Relaxed structures: amorphous SiO2/HfO2 with an oxide layer of 75% Mg and 25% Al

Each slab has the added oxide between SiO2 below and HfO2 above. Learned potentials melted, quenched and relaxed it. DFT then relaxed only its middle, for up to 12 steps.

A slab (Al2Hf24Mg6O105Si24), relaxed in r2SCAN:
161
Lattice="10.5 0 0 0 10.5 0 0 0 28" pbc="T T F"
O 0.076 7.246 5.102
O 2.615 6.814 5.278
O 7.717 6.801 5.631
O 3.907 4.44 5.683
O 1.752 9.341 5.744
O 5.443 2.107 5.769
O 6.523 4.466 5.82
O 3.986 0.092 5.928
O 5.176 6.732 5.92
Si 1.427 7.761 5.854
Si 9.23 7.217 6.031
Si 3.738 6.014 6.111
O 6.92 10.473 6.114
Si 5.208 3.607 6.246
O 9.103 8.836 6.217
Si 5.449 0.635 6.448
Si 6.545 5.991 6.387
Si 2.524 10.424 6.676
O 1.488 1.186 6.902
Si 8.323 10.082 6.885
O 9.348 0.839 7.087
O 10.342 3.313 7.116
O 9.539 5.99 7.076
O 1.266 7.563 7.471
Si 0.108 1.765 7.596
O 3.376 6.123 7.696
O 5.057 3.62 7.862
Si 10.142 4.735 7.896
O 6.45 5.825 8.038
O 5.37 0.556 8.068
O 2.964 9.984 8.195
O 7.96 9.428 8.311
O 1.083 5.178 8.507
Si 2.001 6.512 8.467
Si 5.653 4.68 8.925
Si 4.172 0.146 9.073
O 10.4 1.067 9.097
Si 9.074 0.007 9.326
O 9.303 4.414 9.272
O 4.684 5.574 9.888
O 2.417 6.98 9.918
O 3.466 1.235 10.036
O 6.395 3.681 9.961
O 8.121 0.919 10.238
O 9.406 6.809 10.218
O 4.865 9.588 10.154
O 9.7 9.333 10.282
O 7.186 8.358 10.399
Si 9.226 5.258 10.671
Si 3.382 5.944 10.767
Si 8.709 8.096 10.866
O 2.569 4.676 11.194
Si 6.055 9.218 11.164
O 7.801 5.17 11.392
Si 2.661 1.038 11.453
Si 6.736 3.946 11.544
O 1.879 10.157 11.736
Si 7.87 1.063 11.849
O 1.686 2.241 11.796
O 10.239 4.894 11.878
O 7.462 2.579 12.121
O 3.604 6.846 12.074
Mg 0.002 9.72 12.141
O 6.672 10.45 12.06
O 5.751 8.218 12.442
O 8.842 8.32 12.437
Al 2.117 3.739 12.527
O 5.615 4.393 12.522
O 3.824 1.008 12.684
O 9.099 0.57 12.812
Si 4.446 7.556 13.18
Si 10.207 5.014 13.538
O 3.454 3.486 13.735
Mg 2.398 10.109 13.712
Mg 7.366 8.674 13.753
O 1.02 4.115 13.852
O 10.492 6.544 13.992
O 3.666 8.694 14.007
Si 3.734 1.924 14.06
O 0.533 9.559 14.056
O 8.916 4.422 14.298
Mg 5.124 4.564 14.321
O 4.977 6.582 14.379
O 2.434 1.317 14.822
Hf 9.553 0.292 14.946
O 5.043 1.855 14.967
O 6.01 9.319 15.107
O 7.683 1.224 15.294
O 10.104 2.095 15.347
Hf 0.386 7.898 15.322
O 8.695 8.762 15.311
Mg 1.372 2.927 15.474
Hf 8.287 3.107 15.677
O 2.309 7.403 15.796
O 6.456 4.157 15.882
Hf 4.559 7.993 15.898
Hf 5.751 0.462 16.266
O 0.859 4.448 16.644
O 0.073 9.951 16.615
O 3.64 4.465 16.724
O 6.462 7.462 16.787
Al 7.763 8.704 16.826
O 10.491 6.795 16.938
O 4.174 9.687 17.035
Hf 2.244 5.921 17.285
O 7.206 10.243 17.42
Hf 5.342 3.886 17.471
O 8.707 2.987 17.638
O 4.088 7.028 17.679
O 5.806 1.981 17.784
O 0.971 2.132 17.952
Hf 0.071 3.84 18.314
Hf 0.411 0.358 18.355
O 8.368 7.927 18.377
Mg 7.608 1.33 18.632
O 1.72 7.628 18.622
Hf 6.438 7.1 18.772
Hf 10.176 7.131 18.821
Hf 3.46 8.699 18.773
O 1.641 5.025 19.04
O 5.75 5.169 18.963
O 9.27 5.34 19.083
O 2.107 10.192 19.13
O 9.134 0.171 19.154
O 5.425 8.644 19.33
O 0.239 6.521 20.734
O 3.722 6.521 20.735
O 7.232 6.515 20.732
O 0.236 1.273 20.753
O 3.726 1.273 20.752
O 7.233 1.269 20.75
O 0.234 3.991 20.945
O 3.734 3.992 20.946
O 7.234 3.986 20.936
O 0.237 9.245 20.936
O 3.732 9.246 20.936
O 7.234 9.241 20.929
Hf 1.984 5.109 21.224
Hf 5.485 5.103 21.219
Hf 8.984 5.102 21.219
Hf 1.984 10.364 21.233
Hf 5.484 10.359 21.228
Hf 8.986 10.358 21.229
Hf 0.234 2.522 22.34
Hf 3.734 2.522 22.339
Hf 7.234 2.519 22.336
Hf 0.236 7.769 22.32
Hf 3.732 7.77 22.321
Hf 7.234 7.767 22.315
O 1.983 1.226 22.715
O 5.484 1.223 22.706
O 8.984 1.221 22.708
O 1.983 6.476 22.699
O 5.482 6.474 22.686
O 8.985 6.471 22.687
O 5.486 8.914 22.747
O 8.983 8.912 22.745
O 1.984 3.671 22.758
O 5.487 3.668 22.758
O 8.98 3.667 22.757
O 1.984 8.918 22.752

A slab (Al2Hf24Mg6O105Si24), relaxed in r2SCAN:
161
Lattice="10.5 0 0 0 10.5 0 0 0 28" pbc="T T F"
O 3.287 2.171 5.219
O 3.533 9.895 5.163
O 1.272 0.677 5.252
O 3.229 7.18 5.513
O 9.991 2.781 5.606
O 2.45 4.68 5.73
Si 2.821 0.724 5.766
O 5.011 3.895 5.907
O 9.232 0.253 5.955
Si 0.002 1.269 6.013
O 7.404 2.807 6.062
Si 3.462 3.5 6.126
Si 3.416 8.642 6.194
Si 2.376 6.126 6.424
Si 8.826 3.444 6.534
O 8.62 5.064 6.633
O 0.836 6.633 6.586
Si 6.089 3.212 6.91
O 1.993 8.897 6.989
O 4.726 8.61 7.127
O 7.237 9.408 7.081
O 6.768 6.92 7.326
Si 8.752 9.887 7.255
O 3.221 0.674 7.372
O 9.786 8.64 7.427
Si 0.744 7.982 7.516
O 0.48 1.343 7.573
O 5.498 1.942 7.732
O 3.233 3.182 7.725
Si 7.53 5.58 7.748
Si 6.188 8.374 7.744
O 3.021 6.167 7.939
O 6.457 4.384 7.961
O 9.069 2.975 8.076
Si 3.953 1.817 8.274
O 8.807 0.345 8.574
Si 9.789 1.639 8.633
O 0.972 7.456 9.042
O 8.398 5.868 9.055
Si 2.312 6.56 9.342
O 6.261 8.516 9.384
O 3.978 1.713 9.872
O 10.368 1.84 10.096
O 3.298 7.566 10.129
O 2.045 5.282 10.284
Si 8.193 5.56 10.651
O 8.411 3.895 10.831
Mg 9.237 8.409 10.879
Si 6.165 8.972 10.947
O 5.468 10.418 10.942
O 6.666 5.812 11.028
Si 4.873 1.378 11.191
O 9.241 6.564 11.342
O 10.271 9.968 11.283
Si 10.255 1.048 11.515
O 6.162 2.349 11.456
Si 3.581 7.546 11.707
O 7.557 9.065 11.748
Si 7.705 2.848 11.823
Si 2.432 4.886 11.815
O 5.099 8.104 11.889
O 2.828 3.36 11.969
O 8.708 1.534 12.097
O 3.719 5.941 12.176
O 0.956 1.68 12.423
O 3.828 1.15 12.471
Mg 5.76 5.896 12.615
O 2.531 8.368 12.589
O 1.254 5.389 12.769
Si 2.45 2.073 13.058
O 7.511 3.68 13.218
Mg 0.708 8.207 13.545
Mg 8.244 9.963 13.485
Mg 3.442 9.815 13.598
O 10.07 9.83 13.95
O 10.044 6.742 14.149
O 6.37 6.803 14.111
O 10.032 4.046 14.227
Si 0.447 5.398 14.178
O 2.232 0.689 14.293
O 2.739 2.97 14.419
Si 8.472 3.689 14.541
Mg 8.228 6.884 14.823
Al 0.762 10.405 15.022
Al 5.874 8.107 15.095
O 4.356 8.941 15.06
O 7.466 9 15.112
O 8.294 2.199 15.151
O 1.595 8.832 15.231
O 7.912 4.948 15.423
O 1.534 5.587 15.361
Hf 2.677 1.992 16.159
O 1.038 0.723 16.552
Hf 2.878 8.882 16.693
O 4.004 3.638 16.806
O 6.183 7.57 16.759
O 3.71 0.277 16.935
O 1.535 3.382 17.003
Hf 2.569 5.173 16.985
O 3.56 7.017 16.977
O 8.863 7.062 17.031
O 9.168 10.457 16.978
Hf 8.162 1.766 17.093
O 9.34 3.562 17.169
O 6.649 0.386 17.346
Hf 7.731 8.972 17.337
Hf 7.962 5.059 17.455
O 6.83 3.219 17.64
O 1.118 8.73 18.012
O 1.097 5.541 18.317
Hf 0.141 0.117 18.443
Hf 5.104 7.161 18.446
Hf 5.047 0.045 18.505
Hf 5.095 3.721 18.495
O 6.313 5.51 18.517
Hf 10.339 7.158 18.503
Hf 0.245 3.431 18.575
O 6.364 8.84 18.846
O 3.82 8.886 18.827
O 1.205 1.721 18.945
O 9.167 1.763 18.935
O 3.815 5.326 18.922
O 4.333 1.888 18.993
O 9.163 5.391 19.042
O 9.159 8.854 18.982
O 5.068 0.108 20.615
O 10.319 0.099 20.63
O 5.069 3.606 20.616
O 10.321 3.6 20.632
O 5.069 7.107 20.612
O 10.321 7.102 20.633
O 2.541 0.103 20.811
O 7.793 0.112 20.822
O 2.543 3.606 20.814
O 7.795 3.608 20.821
O 2.54 7.105 20.809
O 7.797 7.11 20.821
Hf 3.66 1.855 21.097
Hf 8.911 1.858 21.116
Hf 3.659 5.357 21.096
Hf 8.912 5.358 21.117
Hf 3.659 8.855 21.094
Hf 8.911 8.861 21.115
Hf 1.079 0.101 22.209
Hf 6.32 0.111 22.204
Hf 1.08 3.602 22.211
Hf 6.321 3.609 22.204
Hf 1.079 7.103 22.211
Hf 6.321 7.11 22.201
O 2.23 1.852 22.628
O 5.03 1.862 22.572
O 7.471 1.862 22.639
O 10.288 1.852 22.585
O 2.227 5.357 22.629
O 5.028 5.363 22.57
O 7.468 5.36 22.633
O 10.284 5.351 22.589
O 2.228 8.85 22.629
O 5.028 8.86 22.568
O 7.468 8.861 22.634
O 10.284 8.859 22.588

A slab (Al2Hf24Mg6O105Si24), relaxed in r2SCAN:
161
Lattice="10.5 0 0 0 10.5 0 0 0 28" pbc="T T F"
O 6.418 1.572 5.335
O 4.098 6.416 5.337
O 6.151 4.342 5.361
O 1.29 6.825 5.381
O 8.534 3.008 5.508
O 9.166 7.465 5.481
O 7.341 9.453 5.642
O 0.769 2.7 5.907
Si 6.956 3.012 5.905
O 6.619 6.899 5.913
O 4.811 10.078 5.901
O 10.021 4.987 5.97
Si 5.498 5.743 5.969
Si 6.309 0.128 6.095
Si 10.364 6.546 6.111
Si 2.75 7.057 6.076
Si 7.791 7.989 6.195
Si 9.867 3.431 6.316
O 2.774 8.665 6.306
O 2.642 0.963 6.365
Si 3.431 10.082 6.729
Si 2.055 2.389 6.864
O 3.116 3.634 6.884
O 6.863 2.955 7.538
O 5.06 5.32 7.475
O 2.64 6.227 7.469
O 6.517 0.387 7.68
O 10.346 6.828 7.722
Si 3.524 4.917 7.828
O 8.091 8.083 7.803
O 9.66 3.035 7.891
O 3.594 10.123 8.336
O 1.585 2.335 8.422
Si 6.589 1.735 8.565
Si 9.029 7.041 8.642
O 8.13 5.674 8.816
Si 0.176 2.678 9.12
O 5.194 2.221 9.291
O 3.524 4.454 9.341
O 1.228 9.518 9.348
Si 2.755 10.035 9.744
O 7.61 1.364 9.767
O 10.169 1.427 9.964
Si 4.734 3.602 10.031
O 9.848 7.342 10.008
O 9.227 9.617 10.038
O 6.033 4.531 10.131
O 0.315 3.808 10.284
Si 7.398 5.354 10.252
Si 0.095 8.773 10.268
Si 8.878 0.621 10.448
O 2.789 0.895 10.645
O 3.316 8.826 10.677
O 7.149 6.765 11.016
O 8.38 4.447 11.153
O 3.934 3.291 11.399
Si 9.861 4.024 11.622
O 0.886 8.487 11.679
O 2.781 6.442 11.787
Si 2.476 8.026 11.821
Si 3.388 1.783 11.931
O 8.735 0.452 12.035
Mg 2.199 4.548 12.194
O 0.142 5.19 12.389
O 4.667 1.096 12.547
Si 6.516 7.127 12.489
O 9.672 2.764 12.612
O 6.218 8.664 12.704
O 2.188 2.418 12.839
O 5.29 6.067 12.793
Mg 6.23 0.05 13.091
Si 8.958 1.449 13.339
O 3.085 8.323 13.313
Mg 9.468 6.399 13.404
Al 3.743 6.612 13.506
O 7.536 6.47 13.662
O 7.426 1.6 13.753
O 2.566 5.393 14.082
O 10.046 0.947 14.415
Mg 1.03 2.259 14.416
Mg 5.802 2.182 14.607
Al 6.112 5.753 14.694
O 0.264 6.847 14.714
Mg 4.276 9.091 14.674
O 5.27 0.236 14.904
O 0.411 4.1 14.914
O 5.522 4.097 14.887
Si 1.201 5.523 14.945
O 4.842 7.122 14.933
O 1.193 2.026 16.435
O 6.619 5.881 16.427
O 1.436 5.728 16.537
O 6.408 2.093 16.594
O 3.844 9.086 16.629
O 9.137 9.103 16.648
O 1.125 9.173 16.557
O 3.93 2.183 16.657
O 6.357 9.072 16.738
O 9.174 2.17 16.752
O 9.348 5.592 16.76
Hf 10.385 0.352 16.886
O 4.068 5.59 16.916
Hf 10.452 7.473 16.911
Hf 5.246 0.35 16.965
Hf 5.167 3.845 16.965
Hf 10.392 3.787 16.996
Hf 5.199 7.394 17.086
Hf 2.541 2.096 18.135
Hf 7.761 2.136 18.195
Hf 7.858 5.667 18.164
Hf 7.783 9.111 18.195
Hf 2.473 9.154 18.159
O 1.39 3.859 18.319
O 6.66 3.959 18.311
Hf 2.599 5.622 18.255
O 1.335 0.403 18.367
O 6.668 0.39 18.448
O 1.368 7.377 18.375
O 6.649 7.317 18.529
O 3.878 0.364 18.59
O 9.18 0.357 18.589
O 9.183 7.401 18.602
O 3.885 3.813 18.677
O 9.147 3.874 18.672
O 3.876 7.431 18.668
O 2.751 2.127 20.314
O 8.001 2.127 20.317
O 2.751 5.629 20.314
O 8.001 5.628 20.316
O 2.751 9.127 20.313
O 8.001 9.125 20.316
O 0.028 2.124 20.516
O 5.28 2.126 20.512
O 0.029 5.624 20.514
O 5.28 5.625 20.511
O 0.029 9.124 20.513
O 5.279 9.127 20.51
Hf 4.168 0.377 20.798
Hf 9.418 0.372 20.801
Hf 4.168 3.877 20.797
Hf 9.416 3.873 20.802
Hf 4.167 7.376 20.796
Hf 9.416 7.373 20.801
Hf 1.504 2.124 21.901
Hf 6.753 2.125 21.901
Hf 1.504 5.623 21.901
Hf 6.754 5.625 21.901
Hf 1.505 9.123 21.9
Hf 6.752 9.125 21.9
O 0.359 0.373 22.326
O 2.801 0.375 22.27
O 5.608 0.377 22.323
O 8.05 0.374 22.274
O 0.359 3.874 22.329
O 2.799 3.876 22.269
O 5.608 3.877 22.325
O 8.049 3.877 22.275
O 0.36 7.374 22.326
O 2.801 7.376 22.272
O 5.609 7.376 22.323
O 8.05 7.376 22.276

A slab (Al2Hf24Mg6O105Si24), relaxed in r2SCAN:
161
Lattice="10.5 0 0 0 10.5 0 0 0 28" pbc="T T F"
O 2.559 4.74 5.224
O 4.433 6.752 5.238
O 5.259 4.156 5.294
O 10.474 4.151 5.561
Si 4.066 5.213 5.672
O 2.59 8.597 5.671
O 5.133 9.379 5.734
O 5.955 1.586 5.779
O 10.284 9.016 5.949
O 7.864 3.404 5.972
Si 4.122 8.143 6.077
Si 6.244 3.152 6.158
Si 1.242 4.993 6.176
O 0.971 6.608 6.207
O 7.634 10.082 6.235
Si 6.064 0.06 6.392
Si 1.165 8.214 6.378
Si 9.262 3.897 6.636
Si 8.955 9.348 6.874
O 3.843 5.244 7.271
O 9.126 5.378 7.278
O 8.441 7.936 7.448
O 5.896 3.523 7.704
O 1.379 4.453 7.727
O 4.256 7.725 7.675
O 5.434 0.229 7.892
O 9.848 2.943 7.851
O 1.408 8.662 7.911
O 6.817 6.023 8.052
Si 8.358 6.497 8.128
O 9.446 10.3 8.088
Si 3.867 6.323 8.465
Si 0.545 3.571 8.825
Si 6.134 4.733 8.765
O 7.492 0.738 9.371
O 4.846 5.511 9.446
O 2.576 6.728 9.353
Si 1.744 8.127 9.358
Si 5.893 0.451 9.46
Si 8.941 0.108 9.575
O 1.762 2.82 9.651
O 8.649 6.623 9.704
O 6.724 4.006 10.104
O 0.36 7.801 10.06
O 5.309 1.766 10.235
O 0.052 4.349 10.19
O 2.506 9.294 10.163
O 10.112 0.951 10.316
O 5.605 9.615 10.345
O 8.707 9.242 10.492
Si 9.384 7.711 10.625
Si 1.383 3.727 11.012
Si 6.23 2.816 11.129
O 2.354 4.878 11.546
O 4.569 7.434 11.57
O 7.507 2.042 11.691
Si 0.203 1.065 11.838
Si 5.148 8.931 11.767
Si 2.404 9.328 11.786
Al 3.152 6.444 12.044
O 0.918 2.525 12.069
O 9.297 7.532 12.195
O 1.283 10.412 12.217
O 1.942 7.827 12.258
O 3.847 9.788 12.36
O 5.482 3.285 12.532
Mg 8.358 9.305 12.637
O 9.443 0.749 12.808
O 6.349 9.157 12.876
Al 8.28 1.996 13.21
Mg 0.27 7.61 13.501
O 8.973 3.532 13.654
O 3.405 6.102 13.727
O 1.599 4.044 14.267
O 9.412 9.095 14.3
Hf 5.653 3.055 14.502
O 7.207 1.644 14.6
Mg 2.5 2.295 14.681
Si 2.84 5.009 14.698
O 0.07 5.989 14.75
Mg 5.777 9.363 14.791
O 4.299 1.371 14.971
O 3.91 3.85 15.024
Hf 10.19 3.887 15.004
O 1.326 8.227 15.012
O 0.576 1.903 15.11
O 6.561 4.797 15.241
O 4.065 8.833 15.441
O 7.349 8.198 15.586
Si 8.787 8.96 15.723
Si 2.529 8.913 15.772
O 2.48 5.644 16.17
Hf 7.309 6.117 16.352
O 2.233 10.415 16.444
Hf 0.633 6.548 16.538
Mg 7.523 1.357 16.602
O 9.241 5.218 16.62
O 5.792 2.557 16.824
O 9.351 2.646 16.761
O 9.568 7.941 16.792
O 8.877 10.28 16.768
O 6.006 10.332 16.864
Hf 4.283 1.081 16.954
Hf 0.581 1.328 16.982
O 2.372 2.421 16.959
O 5.687 7.051 17.154
O 2.3 7.95 17.153
Mg 3.835 6.476 17.352
O 0.736 4.895 18.013
O 7.305 4.952 18.11
Hf 5.67 8.75 18.201
Hf 9.211 3.922 18.286
O 4.067 4.747 18.275
O 4.014 10.101 18.397
O 0.565 10.258 18.407
Hf 5.794 3.632 18.505
Hf 2.335 3.73 18.47
Hf 9.474 9.021 18.561
Hf 2.301 9.196 18.714
O 0.503 2.458 18.81
O 7.604 2.489 18.844
O 7.56 8.341 18.829
O 4.112 2.261 18.851
O 0.476 7.71 18.901
O 3.985 7.691 18.943
O 2.293 0.574 20.454
O 5.791 0.575 20.454
O 9.295 0.574 20.454
O 2.291 5.825 20.452
O 5.793 5.825 20.452
O 9.294 5.825 20.451
O 2.293 3.1 20.646
O 5.793 3.1 20.648
O 9.29 3.1 20.646
O 2.292 8.352 20.644
O 5.793 8.351 20.647
O 9.292 8.351 20.646
Hf 0.541 1.985 20.936
Hf 4.042 1.985 20.937
Hf 7.541 1.986 20.937
Hf 0.541 7.236 20.934
Hf 4.042 7.236 20.934
Hf 7.542 7.236 20.935
Hf 2.293 4.571 22.035
Hf 5.793 4.572 22.035
Hf 9.292 4.572 22.035
Hf 2.292 9.821 22.036
Hf 5.793 9.822 22.037
Hf 9.293 9.821 22.037
O 0.543 0.616 22.411
O 4.042 0.615 22.412
O 7.542 0.614 22.411
O 0.541 5.866 22.409
O 4.041 5.866 22.409
O 7.544 5.865 22.408
O 0.541 3.424 22.458
O 4.042 3.424 22.461
O 7.542 3.423 22.464
O 0.543 8.673 22.46
O 4.041 8.674 22.46
O 7.543 8.673 22.462

A slab (Al2Hf24Mg6O105Si24), relaxed in r2SCAN:
161
Lattice="10.5 0 0 0 10.5 0 0 0 28" pbc="T T F"
O 8.712 0.802 5.133
O 0.924 1.578 5.248
O 3.571 0.845 5.3
O 3.072 6.178 5.289
O 9.361 3.34 5.375
O 2.744 3.464 5.389
O 6.132 10.405 5.531
O 8.337 8.736 5.574
Si 9.87 1.815 5.713
O 0.664 5.128 5.696
Si 2.43 1.911 5.817
O 8.807 6.131 5.784
O 4.128 8.732 5.759
Si 2.249 4.91 5.937
Si 7.721 10.218 5.876
Si 9.651 4.77 6.119
Si 4.583 10.281 6.058
Si 3.612 7.319 6.345
Si 8.448 7.494 6.615
O 4.711 6.505 7.223
O 9.931 1.533 7.316
O 7.008 7.413 7.309
O 2.51 1.845 7.444
O 2.352 7.602 7.355
O 7.852 10.403 7.489
O 2.392 4.998 7.562
O 4.439 0.126 7.661
O 9.295 4.494 7.691
O 9.434 7.773 7.893
O 7.606 2.42 7.985
O 6.715 4.896 8.073
Si 6.062 6.389 8.084
Si 8.604 1.15 8.17
Si 7.96 3.932 8.444
Si 2.115 6.365 8.393
Si 3.667 1.329 8.462
O 4.771 2.489 8.839
O 0.631 6.403 9.15
Si 9.994 7.616 9.452
O 1.264 3.01 9.568
O 3.131 6.547 9.597
O 5.783 6.833 9.598
O 2.831 0.708 9.669
O 9.053 0.83 9.661
Mg 10.484 4.345 9.751
O 8.502 4.012 9.933
O 0.004 9.091 9.895
Si 1.942 1.878 10.418
Si 4.499 6.23 10.379
Si 4.671 3.02 10.478
O 4.654 4.649 10.474
Si 10.047 10.497 10.633
O 9.23 7.005 10.81
O 0.777 0.927 11.093
O 3.231 2.577 11.232
O 5.914 2.569 11.365
O 10.448 4.265 11.744
O 4.402 7.082 11.742
Mg 8.397 3.864 11.808
O 9.125 10.194 11.898
O 2.027 6.077 12.091
Si 8.958 6.763 12.477
Si 3.066 7.196 12.632
Si 0.847 5.144 12.729
O 7.853 5.593 12.736
O 2.44 8.696 12.689
O 6.697 9.953 13.04
O 8.497 8.098 13.242
Si 8.321 9.717 13.206
Mg 6.02 2.499 13.262
O 10.31 6.283 13.301
O 1.746 0.768 13.533
O 7.92 3.137 13.53
O 4.205 10.451 13.535
Si 2.656 9.979 13.711
O 1.66 4.149 13.786
O 5.394 4.309 14.045
O 3.573 6.715 14.12
Si 5.641 10.253 14.234
Al 1.654 2.335 14.283
Al 7.202 4.721 14.302
O 8.772 10.479 14.516
Mg 8.89 1.877 14.724
O 6.084 1.225 14.851
Hf 3.646 4.476 14.968
O 3.123 2.643 15.166
O 2.515 9.271 15.201
O 5.511 8.952 15.251
O 0.285 2.188 15.377
O 7.191 6.128 15.514
Hf 3.753 7.837 15.794
O 7.189 3.637 15.872
Mg 6.987 8.017 16.23
O 2.7 5.835 16.254
Hf 6.143 2.044 16.834
O 4.743 3.971 16.918
O 4.825 0.552 17.043
O 5.266 7.011 17.091
O 10.238 0.144 17.159
Hf 6.514 5.146 17.165
Hf 0.72 1.966 17.344
O 10.204 3.944 17.261
O 0.302 7.204 17.345
Mg 1.141 9.226 17.446
O 7.598 0.975 17.528
Hf 1.206 5.388 17.591
O 2.963 8.367 17.658
O 2.116 3.393 17.937
O 8.11 8.659 17.859
O 2.081 0.555 18.053
O 7.069 3.427 18.322
O 8.04 5.795 18.318
Hf 8.926 0.001 18.555
Hf 3.916 0.204 18.658
Hf 9.352 7.316 18.714
Hf 3.835 3.889 18.785
Hf 8.928 3.904 18.799
Hf 4.128 7.207 18.823
O 2.677 5.707 18.945
O 9.97 2.01 19.083
O 4.718 2.059 19.2
O 5.216 5.447 19.218
O 10.373 5.484 19.316
O 4.949 9.014 19.322
O 10.355 9.035 19.301
O 3.83 0.275 20.916
O 9.083 0.27 20.914
O 3.831 3.763 20.907
O 9.085 3.781 20.906
O 3.837 7.252 20.913
O 9.088 7.281 20.905
O 1.109 0.272 21.121
O 6.355 0.273 21.11
O 1.108 3.774 21.108
O 6.36 3.772 21.094
O 1.115 7.275 21.105
O 6.362 7.268 21.096
Hf 5.239 2.024 21.396
Hf 10.496 2.024 21.399
Hf 5.24 5.519 21.391
Hf 10.496 5.527 21.392
Hf 5.247 9.018 21.394
Hf 10.496 9.022 21.404
Hf 2.58 0.27 22.504
Hf 7.827 0.274 22.495
Hf 2.58 3.77 22.495
Hf 7.824 3.776 22.487
Hf 2.579 7.266 22.497
Hf 7.83 7.272 22.487
O 1.429 2.025 22.929
O 3.87 2.023 22.873
O 6.677 2.029 22.92
O 9.116 2.03 22.861
O 1.426 5.524 22.925
O 3.869 5.51 22.867
O 6.675 5.523 22.916
O 9.116 5.531 22.858
O 1.431 9.016 22.934
O 3.871 9.014 22.861
O 6.68 9.02 22.918
O 9.119 9.023 22.87

A slab (Al2Hf24Mg6O105Si24), relaxed in r2SCAN:
161
Lattice="10.5 0 0 0 10.5 0 0 0 28" pbc="T T F"
O 4.519 5.859 5.116
O 4.384 8.617 5.218
O 6.736 7.377 5.255
O 4.951 3.143 5.451
O 8.844 5.83 5.594
Si 5.155 7.275 5.639
O 5.227 0.574 5.653
O 8.979 3.137 5.793
O 2.621 10.382 5.905
O 0.638 4.596 6.05
Si 4.517 4.554 6.107
Si 4.161 9.939 6.125
Si 8.043 7.101 6.19
O 8.569 0.456 6.299
Si 9.541 4.578 6.309
O 9.036 8.365 6.252
O 1.422 2.11 6.36
Si 5.426 1.963 6.468
Si 8.461 1.982 6.814
O 3.075 4.313 6.801
Si 1.598 0.597 6.941
Si 1.624 3.633 6.915
O 6.899 2.22 7.033
Si 9.264 9.726 7.089
O 0.322 10.137 7.133
O 5.689 4.797 7.214
O 5.017 7.252 7.266
O 7.51 6.721 7.688
O 4.508 1.939 7.822
O 4.37 9.854 7.764
O 9.303 4.631 7.943
Si 6.006 6.187 7.987
O 9.339 2.092 8.196
O 2.257 0.732 8.419
O 1.1 3.578 8.467
Si 3.866 0.668 8.605
O 8.564 9.489 8.556
Si 10.008 3.449 8.828
O 5.85 5.897 9.56
O 0.165 8.294 9.584
Si 9.252 9.089 9.95
O 4.22 0.554 10.16
O 9.857 3.534 10.438
O 8.22 7.908 10.438
O 1.806 6.478 10.633
O 3.78 4.91 10.822
Si 5.376 4.993 10.799
Si 0.959 7.808 10.903
O 5.962 3.516 11.051
O 9.558 10.195 11.053
Mg 5.186 1.795 11.196
O 8.37 5.423 11.4
O 1.847 8.986 11.56
Si 2.577 5.534 11.688
Si 8.65 7.029 11.7
Mg 3.808 9.678 11.673
Si 9.133 4.036 11.79
O 5.168 8.331 11.82
O 10.23 7.386 11.986
O 1.698 4.354 12.249
O 5.844 5.703 12.218
O 8.242 2.798 12.422
Mg 0.388 10.061 12.432
Si 5.972 7.319 12.7
O 4.849 0.685 12.761
O 7.598 7.441 12.878
Mg 6.632 3.935 13.045
O 3.071 6.467 12.956
O 9.844 4.575 13.182
O 0.268 2.036 13.56
O 2.005 0.062 13.685
Al 0.934 3.843 13.693
O 5.264 2.985 13.992
O 9.605 9.982 14.059
Si 5.326 1.322 14.157
Hf 8.734 1.581 14.154
O 2.48 2.86 14.225
O 5.353 7.177 14.202
Si 1.634 1.471 14.337
Si 3.833 6.625 14.374
O 6.892 0.964 14.497
O 9.59 7.135 14.659
O 7.894 3.53 14.886
Si 9.556 8.7 15.11
O 3.858 5.215 15.156
Hf 9.116 5.236 15.189
O 3.169 7.781 15.329
Mg 2.102 9.509 15.35
O 0.432 4.198 15.393
O 4.364 1.229 15.464
Hf 3.984 3.298 15.645
O 1.388 1.276 15.913
O 0.416 8.763 16.042
O 9.243 1.737 16.131
O 7.501 6.076 16.074
O 8.377 8.993 16.186
O 5.699 3.571 16.94
Hf 0.463 2.744 17.011
Hf 7.573 2.694 16.957
O 2.423 3.601 17.107
O 9.155 4.099 17.151
O 5.646 8.678 17.167
O 2.521 9.465 17.224
Hf 7.453 7.638 17.257
Hf 3.742 7.829 17.346
Al 0.551 7.909 17.598
O 1.897 6.765 17.786
O 9.606 6.861 17.753
O 7.175 0.975 17.935
O 4.318 6.001 18.022
O 0.583 1.238 18.434
O 4.086 0.81 18.614
Hf 5.726 4.709 18.633
Hf 2.446 4.941 18.583
Hf 5.753 10.199 18.606
Hf 2.263 0.094 18.81
Hf 9.079 5.245 18.816
O 7.255 6.103 18.75
Mg 9.273 10.368 18.809
O 0.53 4.176 18.934
O 7.535 3.573 18.974
O 0.472 9.034 18.982
O 7.573 9.005 19.014
O 4.006 8.787 19.122
O 4.016 3.78 19.176
O 2.267 7.116 20.641
O 5.76 7.111 20.645
O 9.259 7.113 20.642
O 2.271 1.86 20.666
O 5.763 1.858 20.667
O 9.258 1.858 20.668
O 2.269 9.643 20.839
O 5.772 9.641 20.842
O 9.267 9.641 20.84
O 2.267 4.386 20.851
O 5.763 4.384 20.861
O 9.263 4.383 20.857
Hf 0.516 3.272 21.149
Hf 0.518 8.526 21.119
Hf 4.019 8.524 21.121
Hf 7.518 8.523 21.124
Hf 4.014 3.268 21.153
Hf 7.512 3.27 21.154
Hf 2.27 0.602 22.243
Hf 5.77 0.602 22.246
Hf 9.268 0.602 22.245
Hf 2.266 5.864 22.23
Hf 5.763 5.864 22.237
Hf 9.264 5.864 22.232
O 0.517 1.897 22.618
O 4.016 1.896 22.628
O 7.512 1.898 22.629
O 0.514 7.156 22.591
O 4.012 7.156 22.599
O 7.512 7.157 22.6
O 0.517 4.717 22.666
O 4.011 4.714 22.674
O 7.515 4.717 22.672
O 0.519 9.954 22.657
O 4.021 9.952 22.657
O 7.521 9.953 22.663
